Relaxed structures: AlP/AlAs on GaAs0.875P0.125(110)

Each layer is strained to the substrate's lattice, and an alloy is one quasirandom cell.

Bulk AlP, strained in its (110) plane (AlP), relaxed in r2SCAN+rVV10:
{"group": "Imm2", "cell": {"a": 3.801, "b": 3.977, "c": 5.624}, "sites": [["Al", "2a", 0, 0, 0.2528], ["P", "2b", 0, 0.5, 0.4972]]}

Bulk AlAs, strained in its (110) plane (AlAs), relaxed in r2SCAN+rVV10:
{"group": "Imm2", "cell": {"a": 3.977, "b": 4.024, "c": 5.624}, "sites": [["Al", "2a", 0, 0, 0.0009], ["As", "2b", 0, 0.5, 0.2491]]}

A superlattice of the two layers (16 Al, 8 As and 8 P atoms), relaxed in r2SCAN:
32
Lattice="3.9768 0 0 0 5.624 0 0 0 31.2999" pbc="T T T"
P 1.988 4.223 0.953
Al 0 5.577 0.971
Al 1.988 2.775 2.845
P 0 1.405 2.855
P 1.988 4.216 4.746
Al 0 5.591 4.753
Al 1.988 2.78 6.649
P 0 1.405 6.654
P 1.988 4.217 8.55
Al 0 5.592 8.555
P 0 1.404 10.458
Al 1.988 2.779 10.45
P 1.988 4.217 12.349
Al 0 5.587 12.358
Al 1.988 2.765 14.232
P 0 1.411 14.25
Al 0 0.035 16.186
As 1.988 4.225 16.206
As 0 1.417 18.214
Al 1.988 2.839 18.225
Al 0 0.023 20.229
As 1.988 4.231 20.238
As 0 1.417 22.243
Al 1.988 2.834 22.248
Al 0 0.022 24.255
As 1.988 4.229 24.26
As 0 1.419 26.266
Al 1.988 2.835 26.274
Al 0 0.027 28.278
As 1.988 4.229 28.29
As 0 1.413 30.297
Al 1.988 2.847 30.317
